Crystal record: Y4As2O3 (P-6m2)

Y4As2O3 was modelled from Y4As2S3 (P-6m2; itself a randomly generated crystal) by replacing S by O.

How was it computed?
We optimised the atoms and lattice with plane-wave r2SCAN in VASP, keeping the symmetry. For comparison we relaxed it with PBEsol (GPAW), the machine-learned potential MACE-MPA-0+D3(BJ) and LDA (VASP).

Computing times, on virtual CPUs of a shared Intel Xeon server
Method | k-points | One run
r2SCAN (VASP) | 4×4×7 | not given
PBEsol (GPAW) | 4×4×7 | 2.3 min on 2 CPUs
LDA (VASP) | 4×4×7 | not given
TPSS (VASP) | 4×4×7 | not given
MACE-MPA-0+D3(BJ) | n/a | under 1 s on 1 CPU
One run is the wall time to compute the 9-atom cell from scratch, at fixed geometry with those k-points, plus any analysis of its bands, orbitals and charges, which differs between methods.

A machine-learned potential finds that this structure, once disturbed, distorts and gains at least 91 meV per atom.

What does the calculation predict?
Formation energy (eV/atom): r2SCAN gives −2.635, PBEsol gives −2.399, MACE-MPA-0+D3(BJ) gives −2.404
Volume per atom (Å³): r2SCAN gives 19.07, PBEsol gives 18.47, MACE-MPA-0+D3(BJ) gives 19.01, LDA gives 18.03
Bulk modulus (GPa): MACE-MPA-0+D3(BJ) gives 103

It has no band gap in r2SCAN.

What is known of its stability?
At 0 K, MACE-MPA-0+D3(BJ) finds it unstable, with imaginary vibration at the zone centre (down to 94i cm⁻¹).

Where are the atoms?
{"space_group": "P-6m2 (No. 187)", "abc_angstrom": [7.227, 7.227, 3.794], "angles": [90, 90, 120], "sites": [["O", "3k", 0.4058, 0.2029, 0.5], ["As", "1a", 0, 0, 0], ["As", "1c", 0.3333, 0.6667, 0], ["Y", "1e", 0.6667, 0.3333, 0], ["Y", "3k", 0.159, 0.3179, 0.5]]}